MgSn2I3Br3 (P31m)

This crystal was modelled from MgSn2Br6 (P-31m; itself a randomly generated crystal) by making a 1 + 1 superlattice of Br and I (0001) planes (on the ordered crystal's own axes).

VASP relaxed the cell in LDA, with PBE PAW potentials (Mg, Br, Sn_d, I), a 450 eV cutoff, Gaussian smearing of 0.02 eV. That geometry also served for the hybrid HSE06@PBE (GPAW). A copy was also relaxed with the machine-learned potential PET-OMat-S+D3(BJ).

Computing times, on virtual CPUs of a shared server
Method | k-points | One run
LDA (VASP) | 4×4×4 | not given
SCAN (GPAW) | 4×4×4 | 13 min on 6 CPUs
HSE06@PBE (GPAW) | 2×2×2 | 1.9 min on 2 CPUs
PET-OMat-S+D3(BJ) | n/a | under 1 s on 1 CPU
One run is the wall time to compute the 9-atom cell from scratch, at fixed geometry with those k-points, plus any analysis of its bands, orbitals and charges, which differs between methods.

A machine-learned potential finds that this structure, once disturbed, distorts and gains at least 45 meV per atom. Spin-orbit coupling is left out of the properties listed below, though the crystal holds I. The formation energy's elemental references include the Br2 molecule and the I2 molecule.

Property | Method and value
Band gap (eV) | LDA gives 1.42, HSE06@PBE gives 2.22
Formation energy (eV/atom) | LDA gives −1.088, PET-OMat-S+D3(BJ) gives −1.084
Volume per atom (Å³) | LDA gives 32.90, PET-OMat-S+D3(BJ) gives 34.61
Bulk modulus (GPa) | PET-OMat-S+D3(BJ) gives 26

In LDA the gap is indirect; the valence edge is mainly Br p, I p and Sn s.

At 0 K, PET-OMat-S+D3(BJ) finds no imaginary vibration in a supercell of 72 atoms.

The crystal is trigonal (P31m). Its primitive cell in extended XYZ format, in Å:
9
Lattice="0 0 -6.4074 3.6525 -6.3264 0 -7.3051 0 0" pbc="T T T"
Mg 0 0 -0.194
I -1.229 -2.129 -4.957
I -4.847 0 -4.957
I 2.423 -4.197 -4.957
Br -2.523 -4.369 -1.477
Br 1.13 -1.957 -1.477
Br -2.26 0 -1.477
Sn 0 -4.218 -3.068
Sn -3.653 -2.109 -3.068